Relaxed point defects in Bi3InS6 (P21/m)

Each is one defect in a periodic cell, named by the atoms that it adds and removes. Nearby atoms may have rearranged, and its site needn't be the most stable one. Unless it was free, the lattice is the bulk crystal's, which may come from another functional.

One In vacancy (Bi18In5S36, net moment 1 μB), relaxed in r2SCAN+rVV10:
59
Lattice="-9.7714 -3.9698 -0.0006 -19.5428 -19.8488 -0.0011 -9.7797 -7.9395 13.0642" pbc="T T T"
In -21.104 -16.837 0.276
S -18.931 -14.911 0.429
In -11.49 -8.701 0.499
S -6.481 -4.906 0.453
In -1.507 -0.885 0.465
S -25.848 -21.023 0.584
S -16.049 -12.677 0.573
S -19.668 -18.757 1.448
S -9.899 -6.825 1.496
Bi -4.622 -2.897 1.832
Bi -24.168 -18.799 1.869
Bi -14.22 -10.882 1.936
S -22.51 -20.786 2.594
S -22.366 -16.847 2.561
S -12.397 -9.02 2.766
S -17.96 -16.809 3.644
S -17.94 -12.922 3.665
S -8.088 -4.978 3.695
Bi -19.494 -18.847 4.408
Bi -9.758 -6.952 4.48
Bi -19.592 -14.832 4.643
S -24.621 -22.84 4.779
S -24.59 -18.839 4.771
S -14.782 -10.921 4.873
Bi -26.104 -20.853 5.812
Bi -16.336 -12.886 5.86
Bi -6.577 -4.975 5.923
S -30.8 -24.815 6.206
S -21.011 -16.876 6.192
S -11.241 -8.956 6.28
S -27.959 -22.818 6.81
S -8.419 -6.961 6.843
S -18.199 -14.887 6.877
Bi -32.65 -26.787 7.126
Bi -22.895 -18.908 7.156
Bi -13.123 -10.909 7.253
S -24.41 -20.842 8.195
S -14.652 -12.943 8.242
S -14.595 -8.924 8.264
Bi -19.664 -16.929 8.419
Bi -29.482 -24.837 8.591
Bi -19.702 -12.919 8.678
S -31.132 -26.798 9.378
S -21.317 -18.863 9.369
S -21.251 -14.955 9.449
S -16.581 -10.91 10.439
S -16.727 -14.942 10.525
S -26.405 -22.809 10.586
Bi -15 -12.916 11.118
Bi -34.55 -28.677 11.173
Bi -24.804 -20.889 11.194
S -29.156 -24.917 11.52
S -19.38 -12.957 11.627
S -19.344 -17.369 12.18
In -37.532 -30.768 12.598
S -32.582 -26.781 12.602
S -13.025 -10.906 12.587
S -22.689 -18.778 12.676
In -17.849 -14.864 12.845
